Relaxed structures: Pbcn Mo2C(111) on I4/mmm Sr4As2O(001)

2 cells of Mo2C(111) on 4 of Sr4As2O(001), with [10-1] along [1-10]; the film is strained by +0.1% and −4.7% in the plane and +2.4% along its normal. The learned potential PET-MAD placed the film on the substrate, for up to three pairs of terminations. DFT then relaxed up to 6 Å on each side of the interface, with the rest of the substrate held and the rest of the film rigid, and the same atoms of each slab alone.

The interface (24 As, 32 C, 64 Mo, 12 O and 48 Sr atoms), relaxed in r2SCAN+rVV10:
180
Lattice="4.8388 4.8388 0 -9.6777 9.6777 0 0 0 50.4" pbc="T T F"
Sr 0.001 0.007 7.665
Sr -4.838 4.846 7.665
Sr 0.001 4.846 7.665
Sr -4.838 9.684 7.665
As 2.415 2.415 8.198
As -2.423 7.254 8.198
As 2.416 7.254 8.198
As -2.423 12.093 8.198
O 0 4.838 10.269
O 4.839 4.838 10.269
O -4.839 9.676 10.269
O 0 9.676 10.269
Sr -0.003 2.42 10.398
Sr -2.421 4.838 10.395
Sr 2.418 4.838 10.395
Sr -4.841 7.259 10.398
Sr -0.003 7.259 10.398
Sr -7.26 9.677 10.395
Sr -2.421 9.677 10.395
Sr -4.841 12.098 10.398
As -2.419 2.419 12.654
As 2.419 2.419 12.654
As -7.258 7.258 12.654
As -2.419 7.258 12.654
Sr 0 0 13.264
Sr -4.839 4.839 13.264
Sr 0 4.839 13.264
Sr -4.839 9.678 13.264
Sr -2.419 2.419 15.766
Sr 2.419 2.419 15.766
Sr -7.258 7.258 15.766
Sr -2.419 7.258 15.766
As 0 0 16.375
As -4.839 4.839 16.375
As 0 4.839 16.375
As -4.839 9.678 16.375
O -2.419 2.419 18.59
Sr 0 2.419 18.59
O 2.419 2.419 18.59
Sr -2.419 4.839 18.59
Sr 2.419 4.839 18.59
O -7.258 7.258 18.59
Sr -4.839 7.258 18.59
O -2.419 7.258 18.59
Sr 0 7.258 18.59
Sr -7.258 9.678 18.59
Sr -2.419 9.678 18.59
Sr -4.839 12.097 18.59
As 0 0 20.805
As -4.839 4.839 20.805
As 0 4.839 20.805
As -4.839 9.678 20.805
Sr -2.419 2.419 21.415
Sr 2.419 2.419 21.415
Sr -7.258 7.258 21.415
Sr -2.419 7.258 21.415
Sr 0 0 23.917
Sr -4.839 4.839 23.917
Sr 0 4.839 23.917
Sr -4.839 9.678 23.917
As -2.419 2.419 24.526
As 2.419 2.419 24.526
As -7.258 7.258 24.526
As -2.419 7.258 24.526
O -4.827 9.73 26.428
Sr -2.462 4.748 26.605
O -0.047 4.845 26.617
Sr -0.028 7.227 26.552
Sr -7.179 9.571 26.571
O -0.014 9.648 26.557
O -9.597 9.702 26.72
Sr -2.436 9.721 26.717
Sr -4.864 12.117 26.67
Sr 0.039 2.454 26.795
Sr -4.773 7.277 26.837
Sr 2.421 4.901 26.929
As -7.016 7.136 28.946
As 2.379 7.207 28.927
As -2.789 7.399 29.142
As 2.498 3.026 29.438
Sr 0.015 9.283 29.383
Sr -9.109 9.739 29.395
Sr -0.681 5.106 29.531
Sr -4.766 10.462 29.967
Mo -5.041 7.513 30.94
Mo 2.335 5.3 31.06
Mo 0.47 3.004 31.67
Mo -2.264 7.41 31.72
Mo -1.95 10.377 31.745
C 0.472 5.17 31.804
C -0.675 8.691 31.833
C -7.928 11.031 31.821
C -6.81 7.596 31.95
Mo -9.44 9.785 32.218
Mo -6.484 12.471 32.162
Mo -4.032 5.207 32.393
C -2.716 3.65 32.596
Mo 0.535 7.186 32.599
Mo -6.681 9.563 32.597
C -5.14 10.935 32.581
C 3.151 4.852 32.835
C -3.995 7.298 32.756
Mo -1.267 5.038 33.022
Mo -3.684 12.269 33.072
Mo -1.509 2.114 33.247
Mo -3.924 9.337 33.169
Mo 1.398 4.624 33.74
Mo -5.781 7.067 33.817
Mo 1.273 1.898 34.032
Mo -1.18 9.096 34.023
Mo 4.226 4.457 34.645
Mo -3.038 6.865 34.599
Mo -5.696 11.152 34.728
Mo -3.257 3.894 34.774
C -1.749 5.286 35.048
C -2.973 8.904 35.023
C -0.537 1.666 35.06
C -4.183 12.539 35.074
Mo -0.192 6.626 35.276
Mo -7.457 9.048 35.319
Mo -0.541 3.684 35.644
Mo -2.973 10.932 35.621
C 1.014 5.026 35.824
C -6.253 7.426 35.847
C -0.182 8.659 35.85
C -7.426 11.089 35.857
Mo 2.538 6.383 36.137
Mo -4.722 8.795 36.124
Mo -4.978 5.85 36.349
Mo 2.282 3.438 36.356
Mo 0.439 1.212 36.876
Mo -1.981 8.471 36.876
Mo -2.189 5.616 37.126
Mo -4.608 12.874 37.126
Mo 0.793 8.22 37.649
Mo -6.465 10.64 37.649
Mo 0.55 5.257 37.864
Mo -6.708 7.676 37.864
C -3.982 5.413 38.137
C -6.401 12.672 38.137
C 2.045 6.629 38.153
C -5.213 9.048 38.153
Mo -1.242 3.138 38.366
Mo -3.661 10.396 38.366
Mo 3.274 5.024 38.702
Mo -3.985 7.443 38.702
C -0.018 1.53 38.914
C -1.209 5.141 38.941
C -2.438 8.788 38.914
C -3.628 12.4 38.941
Mo 1.498 2.877 39.184
Mo -0.921 10.135 39.184
Mo -1.171 7.192 39.36
Mo -8.429 9.611 39.36
Mo -2.997 5.018 39.961
Mo -5.416 12.276 39.961
Mo 1.662 6.997 40.201
Mo -5.596 9.416 40.201
Mo -0.264 4.675 40.776
Mo -2.683 11.933 40.776
Mo -0.473 1.743 40.958
Mo -2.892 9.002 40.958
C -0.16 6.775 41.123
C -7.418 9.194 41.123
C 0.964 3.118 41.364
C -1.456 10.376 41.364
Mo 2.5 4.465 41.477
Mo -4.758 6.885 41.477
Mo -0.115 8.848 41.633
Mo -7.374 11.268 41.633
Mo -1.981 6.659 42.04
Mo -4.4 13.917 42.04
C -3.52 5.372 42.19
C 2.707 6.457 42.175
C -4.552 8.876 42.175
C -5.939 12.63 42.19
Mo -2.245 3.725 42.286
Mo -4.664 10.984 42.286
Mo 0.824 6.373 42.778
Mo -6.434 8.792 42.778

The strained slab of Pbcn Mo2C(111) alone (32 C and 64 Mo atoms), relaxed in r2SCAN+rVV10:
96
Lattice="4.8388 4.8388 0 -9.6777 9.6777 0 0 0 25.6" pbc="T T F"
Mo 2.28 5.263 7.021
Mo -4.979 7.682 7.021
C -0.662 8.658 7.525
C -7.92 11.077 7.525
Mo 0.43 3.019 7.565
C 0.388 5.151 7.571
C -6.871 7.571 7.571
Mo -1.99 10.277 7.565
Mo -2.185 7.355 7.795
Mo -9.443 9.774 7.795
Mo -4.047 5.157 8.101
Mo -6.466 12.415 8.101
C -2.709 3.619 8.342
C -5.128 10.878 8.342
Mo 0.527 7.15 8.41
Mo -6.731 9.569 8.41
C 3.221 4.794 8.662
C -4.037 7.213 8.662
Mo -1.266 4.995 8.858
Mo -3.686 12.254 8.858
Mo -1.521 2.066 9.009
Mo -3.941 9.325 9.009
Mo 1.413 4.586 9.587
Mo -5.846 7.005 9.587
Mo 1.248 1.816 9.826
Mo -1.172 9.074 9.826
Mo 4.245 4.422 10.415
Mo -3.014 6.842 10.415
Mo -3.281 3.907 10.554
Mo -5.7 11.165 10.554
C -0.55 1.631 10.845
C -2.97 8.889 10.845
C -1.737 5.257 10.873
C -4.157 12.515 10.873
Mo -0.18 6.601 11.103
Mo -7.439 9.021 11.103
Mo -0.546 3.654 11.462
Mo -2.966 10.913 11.462
C 1.02 4.984 11.636
C -6.238 7.404 11.636
C -0.176 8.637 11.659
C -7.434 11.057 11.659
Mo 2.538 6.362 11.942
Mo -4.721 8.782 11.942
Mo 2.291 3.409 12.159
Mo -4.967 5.829 12.159
Mo 0.442 1.193 12.684
Mo -1.977 8.451 12.684
Mo -2.186 5.596 12.933
Mo -4.605 12.855 12.933
Mo 0.797 8.201 13.457
Mo -6.462 10.62 13.457
Mo 0.553 5.237 13.671
Mo -6.705 7.657 13.671
C -3.978 5.394 13.945
C -6.398 12.652 13.945
C 2.049 6.609 13.96
C -5.21 9.029 13.96
Mo -1.238 3.118 14.173
Mo -3.658 10.377 14.173
Mo 3.277 5.004 14.509
Mo -3.981 7.424 14.509
C -0.015 1.511 14.722
C -1.205 5.122 14.748
C -2.434 8.769 14.722
C -3.625 12.38 14.748
Mo 1.501 2.857 14.992
Mo -0.918 10.116 14.992
Mo -1.167 7.172 15.167
Mo -8.426 9.592 15.167
Mo -2.993 4.998 15.769
Mo -5.413 12.257 15.769
Mo 1.666 6.977 16.008
Mo -5.593 9.397 16.008
Mo -0.261 4.656 16.583
Mo -2.68 11.914 16.583
Mo -0.469 1.724 16.765
Mo -2.889 8.982 16.765
C -0.156 6.755 16.931
C -7.415 9.175 16.931
C 0.967 3.098 17.172
C -1.452 10.357 17.172
Mo 2.503 4.446 17.284
Mo -4.755 6.865 17.284
Mo -0.112 8.829 17.44
Mo -7.371 11.248 17.44
Mo -1.978 6.639 17.848
Mo -4.397 13.898 17.848
C -3.516 5.352 17.997
C 2.71 6.438 17.982
C -4.548 8.857 17.982
C -5.936 12.611 17.997
Mo -2.241 3.706 18.093
Mo -4.661 10.964 18.093
Mo 0.827 6.354 18.585
Mo -6.431 8.773 18.585

The interface (24 As, 32 C, 64 Mo, 12 O and 48 Sr atoms), relaxed in r2SCAN+rVV10:
180
Lattice="4.8388 4.8388 0 -9.6777 9.6777 0 0 0 48" pbc="T T F"
Sr 0.001 0.007 6.571
Sr -4.838 4.846 6.571
Sr 0.001 4.846 6.571
Sr -4.838 9.684 6.571
As 2.415 2.415 7.104
As -2.423 7.254 7.104
As 2.416 7.254 7.104
As -2.423 12.093 7.104
O 0 4.838 9.175
O 4.839 4.838 9.175
O -4.839 9.676 9.175
O 0 9.676 9.175
Sr -0.003 2.42 9.304
Sr -2.421 4.838 9.301
Sr 2.418 4.838 9.301
Sr -4.841 7.259 9.304
Sr -0.003 7.259 9.304
Sr -7.26 9.677 9.301
Sr -2.421 9.677 9.301
Sr -4.841 12.098 9.304
As -2.419 2.419 11.56
As 2.419 2.419 11.56
As -7.258 7.258 11.56
As -2.419 7.258 11.56
Sr 0 0 12.17
Sr -4.839 4.839 12.17
Sr 0 4.839 12.17
Sr -4.839 9.678 12.17
Sr -2.419 2.419 14.672
Sr 2.419 2.419 14.672
Sr -7.258 7.258 14.672
Sr -2.419 7.258 14.672
As 0 0 15.281
As -4.839 4.839 15.281
As 0 4.839 15.281
As -4.839 9.678 15.281
O -2.419 2.419 17.496
Sr 0 2.419 17.496
O 2.419 2.419 17.496
Sr -2.419 4.839 17.496
Sr 2.419 4.839 17.496
O -7.258 7.258 17.496
Sr -4.839 7.258 17.496
O -2.419 7.258 17.496
Sr 0 7.258 17.496
Sr -7.258 9.678 17.496
Sr -2.419 9.678 17.496
Sr -4.839 12.097 17.496
As 0 0 19.711
As -4.839 4.839 19.711
As 0 4.839 19.711
As -4.839 9.678 19.711
Sr -2.419 2.419 20.321
Sr 2.419 2.419 20.321
Sr -7.258 7.258 20.321
Sr -2.419 7.258 20.321
Sr 0 0 22.823
Sr -4.839 4.839 22.823
Sr 0 4.839 22.823
Sr -4.839 9.678 22.823
As -2.419 2.419 23.433
As 2.419 2.419 23.433
As -7.258 7.258 23.433
As -2.419 7.258 23.433
O -4.814 9.724 25.349
Sr -2.403 4.688 25.37
O -0.029 4.802 25.467
O -4.799 4.851 25.488
Sr -7.215 9.672 25.499
Sr -4.843 12.105 25.537
Sr -0.066 7.206 25.637
Sr -4.722 7.33 25.599
Sr -2.396 9.755 25.619
O -9.648 9.678 25.67
Sr 2.393 4.869 25.845
Sr 0.028 2.411 25.941
As -7.046 7.31 27.62
As 2.218 7.17 27.939
Sr -4.535 4.893 28.092
As -2.471 7.693 28.087
As -7.165 12.184 28.251
Sr -4.412 14.061 28.427
Sr -0.936 5.064 28.737
Sr -4.776 9.795 28.706
Mo 1.877 4.739 29.807
Mo -6.233 6.99 30.014
Mo 0.799 2.287 30.339
Mo -1.73 9.349 30.315
Mo -3.531 7.134 30.682
Mo -6.233 11.733 30.916
Mo 3.834 4.889 31.03
C -2.182 5.54 31.026
C -4.542 12.88 31.018
C -1.027 2.126 31.133
C -3.562 9.223 31.055
Mo -3.683 4.186 31.221
Mo -7.885 9.332 31.55
C 0.702 5.349 31.625
Mo -0.682 6.878 31.606
Mo -3.509 11.235 31.77
Mo -0.927 4.057 31.909
C -6.695 7.681 31.909
C -0.724 8.93 32.014
C -7.92 11.389 32.01
Mo 2.107 6.721 32.291
Mo -5.202 9.09 32.264
Mo 1.793 3.789 32.511
Mo -5.419 6.133 32.535
Mo -2.512 8.702 32.994
Mo 0.003 1.578 33.088
Mo -2.677 5.937 33.231
Mo -5.088 13.211 33.275
Mo 0.318 8.523 33.839
Mo -6.916 10.938 33.805
Mo 0.079 5.596 33.986
Mo -7.189 7.952 33.981
C 2.819 3.3 34.303
C -4.448 5.712 34.311
C 1.608 6.948 34.313
C -5.68 9.341 34.301
Mo -4.122 10.702 34.507
Mo -1.692 3.478 34.563
Mo 2.825 5.335 34.865
Mo -4.46 7.752 34.877
C -0.474 1.852 35.108
C -1.673 5.514 35.069
C -2.918 9.096 35.069
C -4.093 12.733 35.082
Mo 1.05 3.214 35.367
Mo -1.397 10.452 35.367
Mo -1.618 7.532 35.57
Mo -8.872 9.931 35.558
Mo -3.466 5.301 36.117
Mo -5.886 12.559 36.117
Mo 1.164 7.285 36.366
Mo -6.094 9.704 36.366
Mo -0.693 5.052 36.887
Mo -3.112 12.31 36.887
Mo -0.935 2.097 37.106
Mo -3.355 9.355 37.106
C 0.551 3.472 37.413
C -0.627 7.084 37.375
C -7.885 9.503 37.375
C -1.868 10.73 37.413
Mo 2.104 4.812 37.604
Mo -5.154 7.232 37.604
Mo 1.775 1.857 37.941
Mo -0.644 9.116 37.941
C -3.921 5.609 38.14
C -6.341 12.867 38.14
C 2.143 6.819 38.186
C -5.116 9.238 38.186
Mo -2.419 6.97 38.393
Mo -4.838 14.229 38.393
Mo -2.638 4.021 38.641
Mo -5.057 11.279 38.641
Mo 0.347 6.695 39.197
Mo -6.911 9.115 39.197
Mo 0.109 3.773 39.485
Mo -2.31 11.032 39.485
Mo 3.066 6.388 40.003
Mo -4.193 8.808 40.003
Mo 2.915 3.397 40.164
Mo -4.343 5.817 40.164
Mo 1.058 1.317 40.622
C -1.614 3.554 40.58
C 4.324 4.837 40.577
C -2.934 7.256 40.577
Mo -1.361 8.575 40.622
C -4.034 10.812 40.58
Mo -1.609 5.672 40.779
Mo -4.028 12.93 40.779
C 1.185 3.277 41.299
Mo -3.48 3.529 41.255
C -1.234 10.536 41.299
Mo -5.899 10.787 41.255
C -0.159 6.991 41.404
C -7.417 9.41 41.404
Mo 1.129 5.312 41.457
Mo -6.129 7.732 41.457

The strained slab of Pbcn Mo2C(111) alone (32 C and 64 Mo atoms), relaxed in r2SCAN+rVV10:
96
Lattice="4.8388 4.8388 0 -9.6777 9.6777 0 0 0 25.6" pbc="T T F"
Mo 1.402 4.631 7.105
Mo -5.856 7.05 7.105
Mo 0.783 2.183 7.377
Mo -1.637 9.441 7.377
Mo 3.771 4.723 7.927
Mo -3.488 7.143 7.927
C -1.085 1.978 7.988
C -2.115 5.54 7.953
C -3.504 9.236 7.988
C -4.534 12.798 7.953
Mo -3.675 4.267 8.177
Mo -6.094 11.525 8.177
Mo -0.673 6.848 8.555
Mo -7.932 9.268 8.555
Mo -0.982 3.964 8.77
Mo -3.402 11.223 8.77
C 0.639 5.304 8.874
C -6.619 7.724 8.873
C -0.675 8.885 9.046
C -7.933 11.304 9.046
Mo 2.136 6.698 9.284
Mo -5.122 9.118 9.284
Mo 1.829 3.691 9.552
Mo -5.43 6.11 9.553
Mo -0.028 1.435 10.04
Mo -2.448 8.694 10.04
Mo -2.646 5.888 10.258
Mo -5.065 13.147 10.258
Mo 0.353 8.491 10.836
Mo -6.905 10.91 10.836
Mo 0.108 5.544 10.981
Mo -7.15 7.964 10.981
C 2.853 3.263 11.331
C -4.405 5.682 11.331
C 1.639 6.911 11.316
C -5.619 9.331 11.316
Mo -1.638 3.421 11.524
Mo -4.057 10.679 11.524
Mo 2.842 5.309 11.903
Mo -4.416 7.728 11.903
C -0.441 1.808 12.089
C -1.629 5.455 12.082
C -2.86 9.066 12.089
C -4.048 12.714 12.082
Mo 1.077 3.173 12.392
Mo -1.343 10.431 12.392
Mo -1.58 7.483 12.584
Mo -8.839 9.902 12.584
Mo -3.417 5.269 13.129
Mo -5.837 12.527 13.129
Mo 1.214 7.253 13.378
Mo -6.045 9.672 13.378
Mo -0.643 5.019 13.899
Mo -3.063 12.277 13.899
Mo -0.886 2.064 14.118
Mo -3.306 9.323 14.118
C 0.601 3.44 14.425
C -0.578 7.051 14.387
C -7.836 9.471 14.387
C -1.819 10.698 14.425
Mo 2.153 4.78 14.616
Mo -5.105 7.2 14.616
Mo 1.824 1.825 14.953
Mo -0.595 9.083 14.953
C -3.872 5.577 15.152
C 2.192 6.786 15.197
C -5.067 9.206 15.197
C -6.292 12.835 15.152
Mo -2.37 6.938 15.405
Mo -4.789 14.196 15.405
Mo -2.588 3.988 15.653
Mo -5.008 11.247 15.653
Mo 0.397 6.663 16.209
Mo -6.862 9.082 16.209
Mo 0.158 3.741 16.497
Mo -2.261 10.999 16.497
Mo 3.115 6.356 17.015
Mo -4.144 8.775 17.015
Mo 2.965 3.365 17.176
Mo -4.293 5.785 17.176
Mo 1.107 1.284 17.634
C -1.565 3.522 17.591
C 4.373 4.805 17.589
C -2.885 7.224 17.589
Mo -1.312 8.543 17.634
C -3.985 10.78 17.591
Mo -1.56 5.64 17.791
Mo -3.979 12.898 17.791
C 1.234 3.245 18.311
Mo -3.43 3.496 18.267
C -1.185 10.503 18.311
Mo -5.85 10.755 18.267
C -0.11 6.958 18.416
C -7.368 9.378 18.416
Mo 1.178 5.28 18.469
Mo -6.08 7.699 18.469

The interface (24 As, 32 C, 64 Mo, 12 O and 48 Sr atoms), relaxed in r2SCAN+rVV10:
180
Lattice="4.8388 4.8388 0 -9.6777 9.6777 0 0 0 50.4" pbc="T T F"
Sr 0.001 0.007 7.576
Sr -4.838 4.846 7.576
Sr 0.001 4.846 7.576
Sr -4.838 9.684 7.576
As 2.415 2.415 8.109
As -2.423 7.254 8.109
As 2.416 7.254 8.109
As -2.423 12.093 8.109
O 0 4.838 10.18
O 4.839 4.838 10.18
O -4.839 9.676 10.18
O 0 9.676 10.18
Sr -0.003 2.42 10.309
Sr -2.421 4.838 10.306
Sr 2.418 4.838 10.306
Sr -4.841 7.259 10.309
Sr -0.003 7.259 10.309
Sr -7.26 9.677 10.306
Sr -2.421 9.677 10.306
Sr -4.841 12.098 10.309
As -2.419 2.419 12.565
As 2.419 2.419 12.565
As -7.258 7.258 12.565
As -2.419 7.258 12.565
Sr 0 0 13.174
Sr -4.839 4.839 13.174
Sr 0 4.839 13.174
Sr -4.839 9.678 13.174
Sr -2.419 2.419 15.677
Sr 2.419 2.419 15.677
Sr -7.258 7.258 15.677
Sr -2.419 7.258 15.677
As 0 0 16.286
As -4.839 4.839 16.286
As 0 4.839 16.286
As -4.839 9.678 16.286
O -2.419 2.419 18.501
Sr 0 2.419 18.501
O 2.419 2.419 18.501
Sr -2.419 4.839 18.501
Sr 2.419 4.839 18.501
O -7.258 7.258 18.501
Sr -4.839 7.258 18.501
O -2.419 7.258 18.501
Sr 0 7.258 18.501
Sr -7.258 9.678 18.501
Sr -2.419 9.678 18.501
Sr -4.839 12.097 18.501
As 0 0 20.716
As -4.839 4.839 20.716
As 0 4.839 20.716
As -4.839 9.678 20.716
Sr -2.419 2.419 21.326
Sr 2.419 2.419 21.326
Sr -7.258 7.258 21.326
Sr -2.419 7.258 21.326
Sr 0 0 23.828
Sr -4.839 4.839 23.828
Sr 0 4.839 23.828
Sr -4.839 9.678 23.828
As -2.419 2.419 24.437
As 2.419 2.419 24.437
As -7.258 7.258 24.437
As -2.419 7.258 24.437
O 4.797 4.808 26.274
Sr -4.859 7.295 26.417
Sr -2.348 4.844 26.532
O 0.036 4.84 26.521
Sr 2.423 4.84 26.517
Sr -0.003 2.353 26.591
O -4.781 4.926 26.598
Sr -4.945 12.077 26.642
Sr -7.353 9.596 26.696
O -4.819 9.647 26.681
Sr 0.096 7.309 26.798
Sr -2.366 9.713 26.901
As -7.357 11.883 28.759
As -2.364 2.599 28.862
As -2.774 12.217 28.96
As -1.88 7.469 29.252
Sr 0.168 4.394 29.36
Sr -4.13 5.436 29.541
Sr -4.94 9.579 29.462
Sr 3.863 4.713 29.938
Mo -7.854 11.366 31.342
Mo -8.074 8.128 31.366
C 1.686 3.723 31.546
C -5.711 6.023 31.538
Mo -1.014 8.769 31.463
Mo -1.122 5.972 31.579
C 0.479 7.235 31.563
C -6.687 9.603 31.579
Mo -2.769 3.556 31.91
C -3.919 9.242 32.234
Mo -5.197 10.933 32.211
C -1.5 1.971 32.268
C -2.921 5.648 32.345
C -5.081 13.048 32.291
Mo 1.627 5.601 32.355
Mo -5.549 7.945 32.391
Mo -0.062 3.433 32.741
Mo -2.496 10.644 32.819
Mo -0.204 0.506 32.941
Mo -2.769 7.695 33.007
Mo 2.753 3.156 33.397
Mo -4.607 5.465 33.454
Mo 0.012 7.501 33.719
Mo -7.19 9.916 33.738
Mo -1.859 5.225 34.232
Mo -4.213 12.537 34.262
Mo -2.066 2.321 34.445
Mo -4.481 9.573 34.503
C -0.532 3.683 34.749
C -8.994 9.734 34.749
C -1.755 7.244 34.776
C -2.966 10.929 34.816
Mo 1.021 5.03 34.973
Mo -6.245 7.444 35.013
Mo 0.704 2.095 35.294
Mo -1.739 9.306 35.327
C 2.259 3.435 35.478
C -5.026 5.826 35.512
C 1.031 7.052 35.54
C -6.24 9.482 35.557
Mo 3.748 4.807 35.821
Mo -3.523 7.2 35.841
Mo -3.773 4.246 36.038
Mo -6.19 11.526 36.034
Mo -0.766 6.826 36.556
Mo -8.03 9.265 36.556
Mo -0.979 4.013 36.82
Mo -3.398 11.272 36.82
Mo 2 6.635 37.361
Mo -5.258 9.054 37.361
Mo 1.761 3.669 37.553
Mo -5.497 6.089 37.553
C -2.77 3.822 37.842
C -5.189 11.081 37.842
C 3.258 5.034 37.854
C -4.001 7.454 37.854
Mo -0.028 1.532 38.058
Mo -2.447 8.79 38.058
Mo -2.77 5.847 38.407
Mo -5.189 13.105 38.407
C -0.021 3.558 38.602
C -1.222 7.19 38.615
C -8.48 9.609 38.615
C -2.441 10.816 38.602
Mo 0.3 8.536 38.912
Mo -6.958 10.956 38.912
Mo 0.053 5.6 39.083
Mo -7.205 8.019 39.083
Mo -1.78 3.401 39.667
Mo -4.199 10.659 39.667
Mo 2.866 5.379 39.902
Mo -4.393 7.799 39.902
Mo 0.989 3.116 40.38
Mo -1.43 10.375 40.38
Mo -1.689 7.355 40.674
Mo -8.947 9.775 40.674
C 1.067 5.167 40.881
C -6.191 7.586 40.881
C -0.204 8.765 41.003
C -7.462 11.185 41.003
Mo -3.455 5.282 41.196
Mo -5.874 12.54 41.196
Mo 1.106 7.22 41.337
Mo -6.152 9.639 41.337
Mo -0.773 5.05 41.747
Mo -3.192 12.308 41.747
C -2.274 3.701 41.91
C 3.894 4.87 41.888
C -3.364 7.289 41.888
C -4.693 10.959 41.91
Mo -0.919 2.122 42.035
Mo -3.339 9.38 42.035
Mo 2.046 4.528 42.515
Mo -5.212 6.947 42.515
Mo 1.503 2.127 42.811
Mo -0.917 9.386 42.811

The strained slab of Pbcn Mo2C(111) alone (32 C and 64 Mo atoms), relaxed in r2SCAN+rVV10:
96
Lattice="4.8388 4.8388 0 -9.6777 9.6777 0 0 0 25.6" pbc="T T F"
C 0.578 7.195 7.108
C -6.68 9.614 7.108
C 1.633 3.654 7.217
C -5.625 6.073 7.217
Mo -0.723 8.868 7.176
Mo -7.981 11.288 7.176
Mo -0.941 5.824 7.389
Mo -8.199 8.243 7.389
Mo -2.771 3.626 7.745
Mo -5.19 10.884 7.745
C -1.459 2.031 7.911
Mo 1.752 5.569 7.93
Mo -5.506 7.989 7.93
C -3.879 9.289 7.911
C -2.833 5.752 7.98
C -5.252 13.01 7.98
Mo -0.064 3.478 8.435
Mo -2.483 10.736 8.435
Mo -0.263 0.493 8.604
Mo -2.683 7.751 8.604
Mo 2.703 3.064 9.091
Mo -4.555 5.484 9.091
Mo 0.067 7.454 9.368
Mo -7.191 9.874 9.368
Mo -1.829 5.282 9.941
Mo -4.248 12.541 9.941
Mo -2.042 2.34 10.126
Mo -4.462 9.598 10.126
C -0.527 3.7 10.444
C -1.731 7.312 10.41
C -8.989 9.732 10.41
C -2.946 10.958 10.444
Mo 1.045 5.034 10.639
Mo -6.213 7.454 10.639
Mo 0.703 2.086 10.979
Mo -1.717 9.344 10.979
C 2.26 3.434 11.158
C -4.999 5.854 11.158
C 1.048 7.073 11.202
C -6.21 9.492 11.202
Mo 3.761 4.811 11.488
Mo -3.497 7.231 11.488
Mo -3.765 4.271 11.711
Mo -6.184 11.529 11.711
Mo -0.747 6.851 12.207
Mo -8.005 9.27 12.207
Mo -0.957 4.03 12.479
Mo -3.377 11.289 12.479
Mo 2.022 6.652 13.019
Mo -5.237 9.071 13.019
Mo 1.783 3.686 13.212
Mo -5.476 6.106 13.212
C -2.748 3.839 13.501
C 3.279 5.051 13.512
C -3.979 7.47 13.512
C -5.168 11.098 13.501
Mo -0.006 1.548 13.716
Mo -2.425 8.806 13.716
Mo -2.748 5.863 14.065
Mo -5.168 13.122 14.065
C 0 3.574 14.26
C -1.2 7.207 14.273
C -8.459 9.626 14.273
C -2.419 10.833 14.26
Mo 0.322 8.553 14.57
Mo -6.937 10.972 14.57
Mo 0.074 5.617 14.741
Mo -7.184 8.036 14.741
Mo -1.758 3.418 15.325
Mo -4.178 10.676 15.325
Mo 2.887 5.396 15.561
Mo -4.371 7.815 15.561
Mo 1.011 3.133 16.038
Mo -1.409 10.392 16.038
Mo -1.668 7.372 16.332
Mo -8.926 9.791 16.332
C 1.089 5.184 16.539
C -6.17 7.603 16.539
C -0.182 8.782 16.661
C -7.441 11.202 16.661
Mo -3.433 5.298 16.854
Mo -5.853 12.557 16.854
Mo 1.128 7.237 16.995
Mo -6.131 9.656 16.995
Mo -0.751 5.067 17.405
Mo -3.171 12.325 17.405
C 3.916 4.887 17.546
C -3.343 7.306 17.546
C -2.252 3.718 17.568
C -4.672 10.976 17.568
Mo -0.898 2.139 17.693
Mo -3.317 9.397 17.693
Mo 2.068 4.545 18.173
Mo -5.19 6.964 18.173
Mo 1.524 2.144 18.47
Mo -0.895 9.403 18.47
